Relaxed structures from a DFT study of these cases:
- methylsilane adsorbed on Ge(100)-(2×1), with one H on each dimer atom
- the reaction Ge-H* + SiH3Me → Ge-SiH2Me* + H2 (SiH3Me = methylsilane) on Ge(100)-(2×1), with one H on each dimer atom
- the reaction SiH3Me → SiH2Me* + H* (SiH3Me = methylsilane) on Ge(100)-(2×1), with one H on each dimer atom

They can include metastable forms and reference structures, such as a clean host or a free molecule. Learned potentials proposed many of the starting structures, and made any amorphous part.

A slab (CGe56H30Si), relaxed in r2SCAN+rVV10 with the first 32 atoms held:
88
Lattice="11.3135 0 0 0 11.3135 0 0 0 30" pbc="T T F"
H 3.677 0.848 6.007
H 9.331 0.846 6
H 4.808 1.98 6.007
H 10.467 1.982 6
H 0.846 3.674 6
H 6.505 3.677 6.007
H 1.982 4.811 6
H 7.637 4.808 6.007
H 3.674 6.503 6
H 9.334 6.505 6.007
H 4.811 7.639 6
H 10.465 7.637 6.007
H 0.848 9.334 6.007
H 6.503 9.331 6
H 1.98 10.465 6.007
H 7.639 10.467 6
Ge 2.828 0 6.937
Ge 8.485 0 6.937
Ge 0 2.828 6.937
Ge 5.657 2.828 6.937
Ge 2.828 5.657 6.937
Ge 8.485 5.657 6.937
Ge 0 8.485 6.937
Ge 5.657 8.485 6.937
Ge 1.414 1.414 8.352
Ge 7.071 1.414 8.352
Ge 4.243 4.243 8.352
Ge 9.899 4.243 8.352
Ge 1.414 7.071 8.352
Ge 7.071 7.071 8.352
Ge 4.243 9.899 8.352
Ge 9.899 9.899 8.352
Ge 11.291 0.022 9.757
Ge 8.507 2.806 9.757
Ge 2.806 2.851 9.758
Ge 0.023 5.635 9.758
Ge 5.633 5.679 9.758
Ge 2.85 8.462 9.758
Ge 8.463 8.507 9.758
Ge 5.679 11.292 9.758
Ge 4.243 1.415 11.083
Ge 7.07 4.242 11.081
Ge 9.902 7.072 11.083
Ge 1.414 9.899 11.082
Ge 9.901 1.416 11.252
Ge 1.416 4.244 11.256
Ge 4.238 7.067 11.254
Ge 7.071 9.9 11.252
Ge 2.828 0 12.442
Ge 5.655 2.83 12.445
Ge 8.486 5.656 12.439
Ge 0.003 8.484 12.446
Ge 8.487 0.002 12.71
Ge 0.002 2.83 12.714
Ge 2.826 5.656 12.722
Ge 5.654 8.483 12.707
Ge 1.497 1.329 14.001
Ge 6.991 1.497 13.997
Ge 4.325 4.159 14.01
Ge 9.816 4.327 13.999
Ge 7.152 6.989 13.991
Ge 1.33 7.154 14.012
Ge 9.983 9.82 13.998
Ge 4.158 9.978 13.996
Ge 5.133 0.522 15.252
Ge 3.368 2.283 15.256
Ge 7.955 3.36 15.258
Ge 6.193 5.128 15.255
Ge 10.769 6.196 15.257
Ge 9.007 7.96 15.251
Ge 2.299 9.019 15.264
Ge 0.532 10.782 15.261
H 2.745 5.545 16.562
H 5.508 0.146 16.696
H 2.996 2.632 16.707
H 8.332 2.984 16.701
H 5.829 5.518 16.697
H 11.116 5.824 16.707
H 8.627 8.335 16.694
H 2.685 8.652 16.706
H 0.153 11.163 16.703
Si 2.415 5.327 17.998
H 1.39 4.255 18.08
H 1.817 6.583 18.523
H 4.403 3.964 18.579
C 3.936 4.866 18.978
H 4.675 5.667 18.954
H 3.674 4.678 20.021

A slab (CGe56H30Si), relaxed in r2SCAN+rVV10 with the first 32 atoms held:
88
Lattice="11.3135 0 0 0 11.3135 0 0 0 30" pbc="T T F"
H 3.677 0.848 6.007
H 9.331 0.846 6
H 4.808 1.98 6.007
H 10.467 1.982 6
H 0.846 3.674 6
H 6.505 3.677 6.007
H 1.982 4.811 6
H 7.637 4.808 6.007
H 3.674 6.503 6
H 9.334 6.505 6.007
H 4.811 7.639 6
H 10.465 7.637 6.007
H 0.848 9.334 6.007
H 6.503 9.331 6
H 1.98 10.465 6.007
H 7.639 10.467 6
Ge 2.828 0 6.937
Ge 8.485 0 6.937
Ge 0 2.828 6.937
Ge 5.657 2.828 6.937
Ge 2.828 5.657 6.937
Ge 8.485 5.657 6.937
Ge 0 8.485 6.937
Ge 5.657 8.485 6.937
Ge 1.414 1.414 8.352
Ge 7.071 1.414 8.352
Ge 4.243 4.243 8.352
Ge 9.899 4.243 8.352
Ge 1.414 7.071 8.352
Ge 7.071 7.071 8.352
Ge 4.243 9.899 8.352
Ge 9.899 9.899 8.352
Ge 11.291 0.022 9.757
Ge 8.506 2.806 9.758
Ge 2.807 2.851 9.758
Ge 0.025 5.635 9.757
Ge 5.634 5.679 9.758
Ge 2.851 8.461 9.757
Ge 8.462 8.508 9.758
Ge 5.679 11.293 9.758
Ge 4.243 1.416 11.084
Ge 7.067 4.241 11.082
Ge 9.902 7.072 11.079
Ge 1.414 9.898 11.08
Ge 9.898 1.414 11.252
Ge 1.418 4.244 11.254
Ge 4.24 7.068 11.255
Ge 7.07 9.9 11.253
Ge 8.487 5.656 12.435
Ge 0.002 8.485 12.443
Ge 2.83 11.309 12.439
Ge 5.652 2.832 12.45
Ge 8.483 0.001 12.712
Ge 0.001 2.829 12.707
Ge 2.83 5.656 12.722
Ge 5.655 8.485 12.71
Ge 1.497 1.329 13.991
Ge 6.987 1.498 14.001
Ge 4.324 4.162 14.019
Ge 9.817 4.325 13.993
Ge 7.156 6.988 13.988
Ge 1.332 7.155 14.005
Ge 9.981 9.818 13.997
Ge 4.158 9.98 14.001
Ge 10.778 6.189 15.25
Ge 5.125 0.528 15.259
Ge 3.354 2.288 15.258
Ge 7.958 3.36 15.256
Ge 6.2 5.131 15.256
Ge 9.013 7.954 15.252
Ge 2.293 9.019 15.262
Ge 0.53 10.785 15.254
H 2.89 5.603 16.637
H 5.501 0.151 16.702
H 2.953 2.634 16.702
H 8.34 2.986 16.698
H 5.857 5.535 16.699
H 11.143 5.804 16.692
H 8.634 8.327 16.696
H 2.667 8.649 16.707
H 0.153 11.168 16.696
Si 3.15 5.481 18.099
H 4.15 4.402 18.302
H 1.115 4.183 18.647
H 3.746 6.76 18.566
H 0.853 5.905 18.937
C 1.578 5.095 19.029
H 1.788 4.948 20.09

A slab (CGe56H30Si), relaxed in r2SCAN+rVV10 with the first 32 atoms held:
88
Lattice="11.3135 0 0 0 11.3135 0 0 0 30" pbc="T T F"
H 3.677 0.848 6.007
H 9.331 0.846 6
H 4.808 1.98 6.007
H 10.467 1.982 6
H 0.846 3.674 6
H 6.505 3.677 6.007
H 1.982 4.811 6
H 7.637 4.808 6.007
H 3.674 6.503 6
H 9.334 6.505 6.007
H 4.811 7.639 6
H 10.465 7.637 6.007
H 0.848 9.334 6.007
H 6.503 9.331 6
H 1.98 10.465 6.007
H 7.639 10.467 6
Ge 2.828 0 6.937
Ge 8.485 0 6.937
Ge 0 2.828 6.937
Ge 5.657 2.828 6.937
Ge 2.828 5.657 6.937
Ge 8.485 5.657 6.937
Ge 0 8.485 6.937
Ge 5.657 8.485 6.937
Ge 1.414 1.414 8.352
Ge 7.071 1.414 8.352
Ge 4.243 4.243 8.352
Ge 9.899 4.243 8.352
Ge 1.414 7.071 8.352
Ge 7.071 7.071 8.352
Ge 4.243 9.899 8.352
Ge 9.899 9.899 8.352
Ge 11.291 0.021 9.758
Ge 8.507 2.807 9.758
Ge 2.807 2.851 9.757
Ge 0.023 5.635 9.758
Ge 5.634 5.679 9.759
Ge 2.851 8.462 9.759
Ge 8.462 8.507 9.757
Ge 5.679 11.291 9.757
Ge 4.243 1.415 11.082
Ge 7.07 4.242 11.084
Ge 9.9 7.072 11.082
Ge 1.414 9.899 11.084
Ge 9.899 1.414 11.252
Ge 1.419 4.247 11.253
Ge 4.242 7.07 11.257
Ge 7.068 9.896 11.252
Ge 2.829 0 12.442
Ge 5.654 2.829 12.446
Ge 8.486 5.658 12.442
Ge 0.001 8.483 12.446
Ge 0.004 2.832 12.704
Ge 2.831 5.659 12.723
Ge 5.655 8.483 12.718
Ge 8.481 11.31 12.708
Ge 1.498 1.339 13.993
Ge 6.987 1.492 13.996
Ge 4.327 4.159 14.013
Ge 9.824 4.327 13.992
Ge 7.156 6.986 14.004
Ge 1.33 7.155 14.011
Ge 9.976 9.817 13.996
Ge 4.158 9.984 14.005
Ge 7.971 3.347 15.246
Ge 0.519 10.799 15.248
Ge 5.125 0.533 15.262
Ge 3.356 2.296 15.264
Ge 6.209 5.108 15.254
Ge 10.782 6.185 15.264
Ge 9.019 7.953 15.262
Ge 2.279 9.036 15.254
H 3.19 6.021 16.581
H 5.505 0.153 16.704
H 2.968 2.664 16.705
H 8.347 2.973 16.69
H 5.872 5.46 16.711
H 11.154 5.798 16.704
H 8.64 8.333 16.704
H 2.631 8.692 16.71
H 0.146 11.175 16.692
Si 3.241 6.013 18.069
H 5.451 7.103 18.375
H 3.633 4.646 18.499
H 4.148 8.291 18.465
H 1.867 6.285 18.568
C 4.44 7.277 18.743
H 4.464 7.222 19.833

A slab (CGe56H30Si), relaxed in r2SCAN+rVV10 with the first 32 atoms held:
88
Lattice="11.3135 0 0 0 11.3135 0 0 0 30" pbc="T T F"
H 3.677 0.848 6.007
H 9.331 0.846 6
H 4.808 1.98 6.007
H 10.467 1.982 6
H 0.846 3.674 6
H 6.505 3.677 6.007
H 1.982 4.811 6
H 7.637 4.808 6.007
H 3.674 6.503 6
H 9.334 6.505 6.007
H 4.811 7.639 6
H 10.465 7.637 6.007
H 0.848 9.334 6.007
H 6.503 9.331 6
H 1.98 10.465 6.007
H 7.639 10.467 6
Ge 2.828 0 6.937
Ge 8.485 0 6.937
Ge 0 2.828 6.937
Ge 5.657 2.828 6.937
Ge 2.828 5.657 6.937
Ge 8.485 5.657 6.937
Ge 0 8.485 6.937
Ge 5.657 8.485 6.937
Ge 1.414 1.414 8.352
Ge 7.071 1.414 8.352
Ge 4.243 4.243 8.352
Ge 9.899 4.243 8.352
Ge 1.414 7.071 8.352
Ge 7.071 7.071 8.352
Ge 4.243 9.899 8.352
Ge 9.899 9.899 8.352
Ge 11.292 0.022 9.758
Ge 8.507 2.807 9.758
Ge 2.807 2.851 9.757
Ge 0.023 5.636 9.757
Ge 5.635 5.679 9.76
Ge 2.851 8.463 9.76
Ge 8.461 8.506 9.757
Ge 5.678 11.29 9.757
Ge 4.242 1.413 11.081
Ge 7.071 4.243 11.086
Ge 9.899 7.071 11.081
Ge 1.415 9.9 11.086
Ge 9.899 1.414 11.252
Ge 1.421 4.249 11.251
Ge 4.243 7.071 11.258
Ge 7.064 9.893 11.252
Ge 2.831 0.001 12.447
Ge 5.654 2.827 12.444
Ge 8.487 5.659 12.445
Ge 11.312 8.483 12.444
Ge 0.007 2.835 12.701
Ge 2.832 5.661 12.724
Ge 5.653 8.482 12.724
Ge 8.478 11.307 12.702
Ge 1.498 1.345 13.992
Ge 6.987 1.486 13.991
Ge 4.329 4.158 14.01
Ge 9.83 4.327 13.992
Ge 7.156 6.984 14.013
Ge 1.329 7.157 14.01
Ge 9.971 9.816 13.991
Ge 4.156 9.984 14.015
Ge 7.98 3.335 15.237
Ge 6.219 5.091 15.25
Ge 0.507 10.808 15.239
Ge 5.125 0.536 15.266
Ge 3.357 2.3 15.267
Ge 10.785 6.186 15.267
Ge 9.021 7.954 15.266
Ge 2.262 9.047 15.251
H 5.511 0.161 16.708
H 2.975 2.677 16.709
H 8.352 2.963 16.683
H 5.896 5.406 16.717
H 11.163 5.803 16.708
H 3.356 6.198 16.748
H 8.646 8.338 16.708
H 2.575 8.721 16.717
H 0.134 11.179 16.684
H 5.951 7.61 17.571
H 4.694 8.84 17.719
Si 3.761 6.574 18.131
C 5.072 7.909 18.143
H 4.259 5.347 18.806
H 2.544 7.037 18.849
H 5.391 8.112 19.167

A slab (CGe56H30Si), relaxed in r2SCAN+rVV10 with the first 32 atoms held:
88
Lattice="11.3135 0 0 0 11.3135 0 0 0 30" pbc="T T F"
H 3.677 0.848 6.007
H 9.331 0.846 6
H 4.808 1.98 6.007
H 10.467 1.982 6
H 0.846 3.674 6
H 6.505 3.677 6.007
H 1.982 4.811 6
H 7.637 4.808 6.007
H 3.674 6.503 6
H 9.334 6.505 6.007
H 4.811 7.639 6
H 10.465 7.637 6.007
H 0.848 9.334 6.007
H 6.503 9.331 6
H 1.98 10.465 6.007
H 7.639 10.467 6
Ge 2.828 0 6.937
Ge 8.485 0 6.937
Ge 0 2.828 6.937
Ge 5.657 2.828 6.937
Ge 2.828 5.657 6.937
Ge 8.485 5.657 6.937
Ge 0 8.485 6.937
Ge 5.657 8.485 6.937
Ge 1.414 1.414 8.352
Ge 7.071 1.414 8.352
Ge 4.243 4.243 8.352
Ge 9.899 4.243 8.352
Ge 1.414 7.071 8.352
Ge 7.071 7.071 8.352
Ge 4.243 9.899 8.352
Ge 9.899 9.899 8.352
Ge 11.292 0.023 9.757
Ge 8.508 2.807 9.757
Ge 2.806 2.851 9.759
Ge 0.023 5.635 9.76
Ge 5.633 5.678 9.757
Ge 2.85 8.461 9.756
Ge 8.464 8.507 9.758
Ge 5.678 11.292 9.758
Ge 4.242 1.415 11.085
Ge 7.07 4.242 11.081
Ge 9.9 7.071 11.086
Ge 1.414 9.899 11.08
Ge 9.906 1.421 11.251
Ge 1.415 4.243 11.258
Ge 4.236 7.064 11.252
Ge 7.071 9.899 11.252
Ge 5.657 2.831 12.446
Ge 8.484 5.654 12.442
Ge 0.003 8.486 12.446
Ge 2.826 11.312 12.443
Ge 8.492 0.007 12.7
Ge 0.004 2.832 12.722
Ge 2.825 5.653 12.725
Ge 5.65 8.478 12.7
Ge 1.5 1.329 14.008
Ge 7.001 1.498 13.991
Ge 4.327 4.156 14.016
Ge 9.815 4.329 14.008
Ge 7.143 6.988 13.989
Ge 1.328 7.156 14.014
Ge 9.983 9.83 13.991
Ge 4.159 9.971 13.989
Ge 5.151 0.506 15.237
Ge 8.992 7.979 15.237
Ge 3.39 2.261 15.251
Ge 7.957 3.357 15.265
Ge 6.195 5.126 15.265
Ge 10.747 6.218 15.25
Ge 2.298 9.023 15.264
Ge 0.529 10.785 15.266
H 5.522 0.132 16.683
H 3.063 2.569 16.718
H 8.335 2.976 16.706
H 5.826 5.512 16.708
H 11.06 5.893 16.717
H 8.619 8.35 16.682
H 2.683 8.652 16.707
H 0.149 11.162 16.707
H 0.593 3.415 16.912
H 3.298 4.834 17.44
H 2.053 6.085 17.367
C 2.428 5.245 17.955
Si 1.108 3.944 18.205
H 2.762 5.635 18.919
H 1.651 2.798 18.981
H 11.27 4.508 18.956

A slab (CGe56H30Si), relaxed in r2SCAN+rVV10 with the first 32 atoms held:
88
Lattice="11.3135 0 0 0 11.3135 0 0 0 30" pbc="T T F"
H 3.677 0.848 6.007
H 9.331 0.846 6
H 4.808 1.98 6.007
H 10.467 1.982 6
H 0.846 3.674 6
H 6.505 3.677 6.007
H 1.982 4.811 6
H 7.637 4.808 6.007
H 3.674 6.503 6
H 9.334 6.505 6.007
H 4.811 7.639 6
H 10.465 7.637 6.007
H 0.848 9.334 6.007
H 6.503 9.331 6
H 1.98 10.465 6.007
H 7.639 10.467 6
Ge 2.828 0 6.937
Ge 8.485 0 6.937
Ge 0 2.828 6.937
Ge 5.657 2.828 6.937
Ge 2.828 5.657 6.937
Ge 8.485 5.657 6.937
Ge 0 8.485 6.937
Ge 5.657 8.485 6.937
Ge 1.414 1.414 8.352
Ge 7.071 1.414 8.352
Ge 4.243 4.243 8.352
Ge 9.899 4.243 8.352
Ge 1.414 7.071 8.352
Ge 7.071 7.071 8.352
Ge 4.243 9.899 8.352
Ge 9.899 9.899 8.352
Ge 11.291 0.021 9.758
Ge 8.506 2.806 9.758
Ge 2.807 2.852 9.758
Ge 0.024 5.635 9.757
Ge 5.633 5.679 9.758
Ge 2.85 8.461 9.757
Ge 8.464 8.507 9.758
Ge 5.679 11.293 9.758
Ge 4.243 1.417 11.084
Ge 7.068 4.242 11.083
Ge 9.904 7.072 11.081
Ge 1.414 9.896 11.081
Ge 9.899 1.415 11.252
Ge 1.416 4.245 11.255
Ge 4.239 7.068 11.255
Ge 7.071 9.901 11.252
Ge 8.488 5.656 12.436
Ge 0.003 8.483 12.448
Ge 2.829 11.311 12.437
Ge 5.654 2.831 12.451
Ge 8.485 0.002 12.711
Ge 0.001 2.83 12.71
Ge 2.827 5.656 12.724
Ge 5.654 8.485 12.707
Ge 1.498 1.329 13.991
Ge 6.989 1.497 14.003
Ge 4.324 4.16 14.019
Ge 9.816 4.327 13.997
Ge 7.155 6.989 13.985
Ge 1.33 7.154 14.016
Ge 9.981 9.819 13.999
Ge 4.16 9.981 13.996
Ge 5.129 0.525 15.258
Ge 3.358 2.281 15.259
Ge 7.958 3.359 15.259
Ge 6.202 5.131 15.254
Ge 10.769 6.193 15.261
Ge 9.007 7.958 15.253
Ge 2.297 9.025 15.262
Ge 0.529 10.787 15.256
H 5.502 0.146 16.701
H 2.962 2.616 16.704
H 8.336 2.987 16.703
H 5.86 5.543 16.694
H 11.117 5.816 16.71
H 8.624 8.332 16.694
H 2.682 8.668 16.707
H 0.155 11.17 16.698
H 3.24 5.796 16.751
H 2.016 4.764 17.496
C 2.773 5.522 17.7
H 2.265 6.407 18.089
H 4.754 3.704 18.4
Si 4.034 4.892 18.927
H 5.039 5.941 19.237
H 3.361 4.5 20.192

A slab (CGe56H30Si), relaxed in r2SCAN+rVV10 with the first 32 atoms held:
88
Lattice="11.3135 0 0 0 11.3135 0 0 0 30" pbc="T T F"
H 3.677 0.848 6.007
H 9.331 0.846 6
H 4.808 1.98 6.007
H 10.467 1.982 6
H 0.846 3.674 6
H 6.505 3.677 6.007
H 1.982 4.811 6
H 7.637 4.808 6.007
H 3.674 6.503 6
H 9.334 6.505 6.007
H 4.811 7.639 6
H 10.465 7.637 6.007
H 0.848 9.334 6.007
H 6.503 9.331 6
H 1.98 10.465 6.007
H 7.639 10.467 6
Ge 2.828 0 6.937
Ge 8.485 0 6.937
Ge 0 2.828 6.937
Ge 5.657 2.828 6.937
Ge 2.828 5.657 6.937
Ge 8.485 5.657 6.937
Ge 0 8.485 6.937
Ge 5.657 8.485 6.937
Ge 1.414 1.414 8.352
Ge 7.071 1.414 8.352
Ge 4.243 4.243 8.352
Ge 9.899 4.243 8.352
Ge 1.414 7.071 8.352
Ge 7.071 7.071 8.352
Ge 4.243 9.899 8.352
Ge 9.899 9.899 8.352
Ge 5.67 0 9.758
Ge 11.292 0.021 9.756
Ge 2.824 2.844 9.756
Ge 8.513 2.801 9.759
Ge -0.001 5.644 9.757
Ge 5.629 5.685 9.76
Ge 2.853 8.461 9.758
Ge 8.469 8.49 9.757
Ge 4.268 1.445 11.13
Ge 7.071 4.242 11.074
Ge 9.868 7.046 11.131
Ge 1.416 9.898 11.08
Ge 1.413 4.245 11.201
Ge 7.068 9.9 11.205
Ge 9.904 1.408 11.256
Ge 4.24 7.074 11.263
Ge 2.835 0.001 12.443
Ge 11.312 8.48 12.443
Ge 5.703 2.875 12.511
Ge 8.439 5.61 12.511
Ge 0.038 2.837 12.673
Ge 2.798 5.636 12.678
Ge 5.678 8.513 12.683
Ge 8.476 11.278 12.676
Ge 1.503 1.336 13.992
Ge 7.021 1.449 13.997
Ge 4.292 4.194 14.012
Ge 9.87 4.293 13.992
Ge 7.122 7.018 14.018
Ge 1.334 7.147 13.992
Ge 9.977 9.81 13.993
Ge 4.168 9.981 13.994
Ge 2.295 9.019 15.246
Ge 0.527 10.786 15.245
Ge 5.131 0.53 15.26
Ge 3.364 2.3 15.261
Ge 10.788 6.182 15.258
Ge 9.017 7.948 15.264
Ge 8.507 2.813 15.354
Ge 5.478 5.832 15.383
H 4.387 6.927 15.513
H 9.429 1.889 16.164
H 7.698 3.632 16.367
H 5.503 0.153 16.705
H 2.979 2.661 16.707
H 11.167 5.806 16.702
H 8.658 8.33 16.711
H 2.662 8.651 16.695
H 0.15 11.164 16.689
Si 5.945 5.282 17.656
H 5.715 3.829 17.877
H 7.366 5.583 17.976
H 3.751 6.088 18.471
H 4.961 7.367 18.561
C 4.792 6.301 18.72
H 4.942 6.083 19.78

A slab (CGe56H28Si), relaxed in r2SCAN+rVV10 with the first 32 atoms held:
86
Lattice="11.3135 0 0 0 11.3135 0 0 0 30" pbc="T T F"
H 3.677 0.848 6.007
H 9.331 0.846 6
H 4.808 1.98 6.007
H 10.467 1.982 6
H 0.846 3.674 6
H 6.505 3.677 6.007
H 1.982 4.811 6
H 7.637 4.808 6.007
H 3.674 6.503 6
H 9.334 6.505 6.007
H 4.811 7.639 6
H 10.465 7.637 6.007
H 0.848 9.334 6.007
H 6.503 9.331 6
H 1.98 10.465 6.007
H 7.639 10.467 6
Ge 2.828 0 6.937
Ge 8.485 0 6.937
Ge 0 2.828 6.937
Ge 5.657 2.828 6.937
Ge 2.828 5.657 6.937
Ge 8.485 5.657 6.937
Ge 0 8.485 6.937
Ge 5.657 8.485 6.937
Ge 1.414 1.414 8.352
Ge 7.071 1.414 8.352
Ge 4.243 4.243 8.352
Ge 9.899 4.243 8.352
Ge 1.414 7.071 8.352
Ge 7.071 7.071 8.352
Ge 4.243 9.899 8.352
Ge 9.899 9.899 8.352
Ge 11.291 0.023 9.76
Ge 8.508 2.804 9.756
Ge 2.806 2.851 9.758
Ge 0.023 5.635 9.756
Ge 5.633 5.679 9.76
Ge 2.849 8.463 9.758
Ge 8.463 8.508 9.758
Ge 5.68 11.292 9.757
Ge 4.244 1.414 11.082
Ge 7.07 4.237 11.079
Ge 9.901 7.071 11.081
Ge 1.413 9.899 11.086
Ge 9.899 1.417 11.257
Ge 1.414 4.244 11.254
Ge 4.238 7.072 11.256
Ge 7.07 9.902 11.253
Ge 5.655 2.829 12.447
Ge 8.49 5.648 12.432
Ge 11.31 8.485 12.448
Ge 2.833 11.312 12.443
Ge 8.485 0.002 12.716
Ge 0 2.835 12.716
Ge 2.822 5.659 12.719
Ge 5.658 8.484 12.71
Ge 1.5 1.333 13.995
Ge 6.988 1.499 14.006
Ge 4.326 4.165 14.005
Ge 9.815 4.334 14.008
Ge 7.171 6.99 13.975
Ge 1.321 7.156 14.012
Ge 9.971 9.809 14.005
Ge 4.163 9.98 14.003
Ge 0.532 10.784 15.25
Ge 5.123 0.532 15.263
Ge 3.359 2.299 15.26
Ge 7.95 3.368 15.261
Ge 6.193 5.142 15.251
Ge 10.759 6.209 15.278
Ge 8.981 7.975 15.303
Ge 2.297 9.019 15.26
H 5.496 0.157 16.709
H 2.978 2.671 16.703
H 8.326 2.99 16.705
H 5.82 5.523 16.695
H 11.144 5.819 16.716
H 2.673 8.648 16.706
H 0.184 11.178 16.696
H 8.296 11.105 16.95
H 6.585 8.551 17.237
Si 8.062 8.676 17.392
C 8.517 10.446 17.793
H 9.579 10.537 18.022
H 8.483 7.756 18.483
H 7.947 10.798 18.655

A slab (CGe56H28Si), relaxed in r2SCAN+rVV10 with the first 32 atoms held:
86
Lattice="11.3135 0 0 0 11.3135 0 0 0 30" pbc="T T F"
H 3.677 0.848 6.007
H 9.331 0.846 6
H 4.808 1.98 6.007
H 10.467 1.982 6
H 0.846 3.674 6
H 6.505 3.677 6.007
H 1.982 4.811 6
H 7.637 4.808 6.007
H 3.674 6.503 6
H 9.334 6.505 6.007
H 4.811 7.639 6
H 10.465 7.637 6.007
H 0.848 9.334 6.007
H 6.503 9.331 6
H 1.98 10.465 6.007
H 7.639 10.467 6
Ge 2.828 0 6.937
Ge 8.485 0 6.937
Ge 0 2.828 6.937
Ge 5.657 2.828 6.937
Ge 2.828 5.657 6.937
Ge 8.485 5.657 6.937
Ge 0 8.485 6.937
Ge 5.657 8.485 6.937
Ge 1.414 1.414 8.352
Ge 7.071 1.414 8.352
Ge 4.243 4.243 8.352
Ge 9.899 4.243 8.352
Ge 1.414 7.071 8.352
Ge 7.071 7.071 8.352
Ge 4.243 9.899 8.352
Ge 9.899 9.899 8.352
Ge 11.291 0.022 9.758
Ge 8.507 2.805 9.758
Ge 2.806 2.851 9.758
Ge 0.022 5.636 9.757
Ge 5.634 5.679 9.758
Ge 2.851 8.463 9.758
Ge 8.462 8.508 9.759
Ge 5.68 11.291 9.757
Ge 4.244 1.414 11.081
Ge 7.07 4.242 11.082
Ge 9.899 7.072 11.084
Ge 1.415 9.899 11.082
Ge 9.898 1.412 11.254
Ge 1.414 4.245 11.252
Ge 4.243 7.072 11.255
Ge 7.07 9.9 11.255
Ge 2.831 -0.001 12.442
Ge 5.657 2.827 12.444
Ge 8.484 5.657 12.442
Ge 0.002 8.485 12.444
Ge 11.312 2.831 12.708
Ge 2.828 5.658 12.713
Ge 5.657 8.486 12.717
Ge 8.484 11.312 12.717
Ge 1.498 1.335 13.991
Ge 6.987 1.497 14.005
Ge 4.327 4.162 13.999
Ge 9.814 4.325 13.999
Ge 7.163 6.993 14.001
Ge 1.331 7.156 14.003
Ge 9.976 9.805 14.002
Ge 4.159 9.984 14.006
Ge 0.528 10.789 15.247
Ge 5.122 0.536 15.263
Ge 3.357 2.301 15.256
Ge 7.952 3.363 15.26
Ge 6.188 5.131 15.258
Ge 10.773 6.194 15.253
Ge 9.004 7.963 15.301
Ge 2.292 9.022 15.263
H 5.492 0.164 16.709
H 2.974 2.679 16.698
H 8.334 2.985 16.702
H 5.803 5.498 16.701
H 11.163 5.799 16.692
H 2.665 8.647 16.708
H 0.16 11.193 16.688
Si 8.448 8.525 17.544
H 7.654 9.784 17.523
H 7.58 7.445 18.087
H 10.62 9.52 18.208
H 10.569 7.798 18.595
C 9.986 8.72 18.591
H 9.719 8.96 19.622
